Relaxed crystal structures

Ag2BeSnSe4 (I-42m), relaxed in r2SCAN:
{"group": "I-42m", "cell": {"a": 5.551, "c": 12.702}, "sites": [["Ag", "4d", 0, 0.5, 0.25], ["Be", "2a", 0, 0, 0], ["Sn", "2b", 0, 0, 0.5], ["Se", "8i", 0.2258, 0.2258, 0.1112]]}

Ag2BeSnSe4 (I-4), relaxed in r2SCAN:
{"group": "I-4", "cell": {"a": 5.994, "c": 10.913}, "sites": [["Ag", "2a", 0, 0, 0], ["Ag", "2c", 0, 0.5, 0.25], ["Be", "2d", 0, 0.5, 0.75], ["Sn", "2b", 0, 0, 0.5], ["Se", "8g", 0.2851, 0.2274, 0.1371]]}

La2SnSe (I41/amd), relaxed in r2SCAN:
{"group": "I4_1/amd", "origin": 2, "cell": {"a": 6.376, "c": 12.759}, "sites": [["La", "8e", 0, 0.25, 0.1289], ["Sn", "4a", 0, 0.75, 0.125], ["Se", "4b", 0, 0.25, 0.375]]}

La2SnSe (R-3m), relaxed in r2SCAN:
{"group": "R-3m", "cell": {"a": 4.52, "c": 22.048}, "sites": [["La", "6c", 0, 0, 0.2484], ["Sn", "3a", 0, 0, 0], ["Se", "3b", 0, 0, 0.5]]}

MgSnAsP (I212121), relaxed in r2SCAN:
{"group": "I2_12_12_1", "cell": {"a": 5.954, "b": 6.028, "c": 11.715}, "sites": [["Mg", "4c", 0, 0.25, 0.1171], ["Sn", "4c", 0, 0.25, 0.6234], ["As", "4a", 0.7555, 0, 0.25], ["P", "4b", 0.25, 0.9915, 0]]}

MgSnAsP (Cc), relaxed in r2SCAN:
{"group": "Cc", "cell": {"a": 8.481, "b": 8.481, "c": 7.207, "beta": 125.76}, "sites": [["Mg", "4a", 0, 0.8669, 0], ["Sn", "4a", 0.4895, 0.8785, -0.0002], ["As", "4a", 0.8685, 0.8763, 0.2503], ["P", "4a", 0.3699, 0.8782, 0.2493]]}
